Relaxed structures: Pnnm CuSe2(001) on I41/amd YVO4(110)

2 cells of CuSe2(001) on 2 of YVO4(110), with [010] along [001]; the film is strained by +1.4% and +0.3% in the plane and −0.9% along its normal. The learned potential PET-MAD placed the film on the substrate, for up to three pairs of terminations. DFT then relaxed up to 6 Å on each side of the interface, with the rest of the substrate held and the rest of the film rigid, and the same atoms of each slab alone.

The interface (14 Cu, 64 O, 28 Se, 16 V and 16 Y atoms), relaxed in r2SCAN+rVV10:
138
Lattice="3.3322 5.3275 0 -8.5175 5.3275 0 0 0 46.08" pbc="T T F"
O -1.274 4.115 6.743
O -3.866 9.442 6.743
O -1.31 1.211 6.752
O -3.902 6.539 6.752
V -1.297 2.665 7.615
V -3.89 7.992 7.615
Y -5.558 5.328 7.844
Y 0.367 5.328 7.844
O -2.73 2.297 8.565
O 0.129 3.033 8.575
O -5.323 7.624 8.565
O -2.464 8.361 8.575
O -3.978 4.912 9.342
O 1.947 4.912 9.342
O -7.138 5.749 9.336
O -1.214 5.749 9.336
Y -4.259 2.664 10.2
Y 1.666 2.664 10.2
V 0 0.001 10.253
V -2.593 5.328 10.253
O -0.196 1.411 11.174
O -2.392 3.914 11.167
O -2.789 6.738 11.174
O -4.984 9.241 11.167
O -5.355 3.912 11.823
O 0.569 3.912 11.823
O -5.753 6.742 11.821
O 0.172 6.742 11.821
Y -1.296 2.664 12.753
V -5.555 5.327 12.753
V 0.37 5.327 12.753
Y -3.889 7.991 12.753
O -6.923 4.892 13.681
O -0.998 4.892 13.681
O -4.187 5.763 13.681
O 1.738 5.763 13.681
O 0.298 2.228 14.336
O -2.891 3.099 14.336
O -2.294 7.556 14.336
O -5.484 8.427 14.336
Y 0 0 15.264
V -4.259 2.664 15.264
V 1.666 2.664 15.264
Y -2.593 5.327 15.264
O -4.466 4.084 16.193
O 1.459 4.084 16.193
O -6.644 6.571 16.193
O -0.719 6.571 16.193
O -1.089 1.244 16.847
O -1.503 4.084 16.847
O -3.682 6.571 16.847
O -4.096 9.412 16.847
V -1.296 2.664 17.776
Y -5.555 5.327 17.776
Y 0.37 5.327 17.776
V -3.889 7.991 17.776
O -2.664 2.228 18.705
O 0.071 3.099 18.705
O -5.257 7.556 18.705
O -2.521 8.427 18.705
O -3.96 4.892 19.359
O 1.964 4.892 19.359
O -7.15 5.763 19.359
O -1.225 5.763 19.359
V 0 0 20.288
Y -4.259 2.664 20.288
Y 1.666 2.664 20.288
V -2.593 5.327 20.288
O -0.205 1.403 21.245
O -2.388 3.924 21.245
O -2.804 6.756 21.178
O -4.975 9.226 21.179
O -5.355 3.911 21.817
O -5.756 6.744 21.818
O 0.59 3.924 21.944
O 0.148 6.73 21.944
V -5.556 5.327 22.732
Y -3.89 7.991 22.747
Y -1.297 2.663 22.889
V 0.369 5.327 22.887
O -6.918 4.898 23.651
O -4.194 5.756 23.651
O -1.01 4.872 23.812
O 1.747 5.78 23.812
O -2.308 7.398 24.227
O -5.468 8.581 24.231
O 0.281 2.339 24.549
O -2.874 2.984 24.552
Y -2.776 5.205 25.254
Y -8.337 5.446 25.255
V -1.075 7.883 25.311
V -6.706 8.096 25.311
O -4.801 4.044 25.892
O -6.314 6.609 25.895
O 2.004 4.147 26.407
O -1.273 6.505 26.408
Se 0.326 2.267 28.211
Se -2.931 3.055 28.212
Cu 2.306 3.858 28.339
Se -3.637 5.28 28.336
Se -7.485 5.37 28.336
Cu -1.579 6.793 28.339
Cu -1.302 2.661 30.026
Cu -5.561 5.325 30.012
Se -5.079 7.837 30.021
Se -2.712 8.14 30.021
Se -0.792 5.228 30.114
Se 1.519 5.421 30.114
Se 0.404 2.409 31.911
Se -3.01 2.911 31.91
Se -3.85 5.095 31.934
Se -7.274 5.553 31.933
Cu -1.762 6.688 31.887
Cu -6.03 9.289 31.887
Cu -1.305 2.658 33.763
Se -0.804 5.225 33.764
Cu -5.564 5.322 33.763
Se 1.53 5.421 33.768
Se -5.063 7.889 33.764
Se -2.728 8.085 33.768
Se 0.412 2.422 35.614
Se -3.019 2.903 35.615
Cu 2.498 3.994 35.616
Se -3.847 5.086 35.614
Se -7.278 5.567 35.615
Cu -1.761 6.657 35.616
Se -0.795 5.121 37.371
Se 1.518 5.527 37.372
Se -5.054 7.785 37.371
Se -2.741 8.191 37.372
Cu -1.306 2.663 37.581
Cu -5.565 5.326 37.581
Cu 2.486 3.989 38.855
Cu -1.773 6.653 38.855
Se 0.538 2.466 39.328
Se -3.151 2.856 39.325
Se -3.72 5.129 39.328
Se -7.41 5.52 39.325

The strained slab of Pnnm CuSe2(001) alone (14 Cu and 28 Se atoms), relaxed in r2SCAN+rVV10:
42
Lattice="3.3322 5.3275 0 -8.5175 5.3275 0 0 0 25.6" pbc="T T F"
Se 0.53 2.466 7.216
Se -3.139 2.858 7.215
Se -3.728 5.131 7.217
Se -7.398 5.521 7.216
Cu 2.49 3.995 7.664
Cu -1.766 6.662 7.664
Cu -1.305 2.662 8.985
Cu -5.564 5.326 8.985
Se -0.793 5.137 9.181
Se 1.512 5.514 9.183
Se -5.051 7.801 9.182
Se -2.747 8.179 9.184
Se 0.407 2.423 10.932
Se -3.02 2.901 10.931
Cu 2.489 3.994 10.928
Se -3.852 5.087 10.932
Se -7.28 5.564 10.931
Cu -1.77 6.658 10.928
Cu -1.309 2.659 12.796
Se -0.808 5.227 12.796
Cu -5.568 5.323 12.796
Se 1.526 5.423 12.8
Se -5.067 7.891 12.796
Se -2.733 8.086 12.8
Se 0.408 2.423 14.646
Se -3.024 2.905 14.648
Cu 2.494 3.995 14.649
Se -3.851 5.087 14.646
Se -7.282 5.568 14.648
Cu -1.765 6.659 14.649
Se -0.8 5.123 16.403
Se 1.514 5.529 16.404
Se -5.059 7.786 16.403
Se -2.745 8.193 16.404
Cu -1.311 2.664 16.613
Cu -5.569 5.328 16.613
Cu 2.481 3.99 17.887
Cu -1.777 6.654 17.887
Se 0.534 2.467 18.36
Se -3.155 2.857 18.358
Se -3.725 5.131 18.36
Se -7.414 5.521 18.358
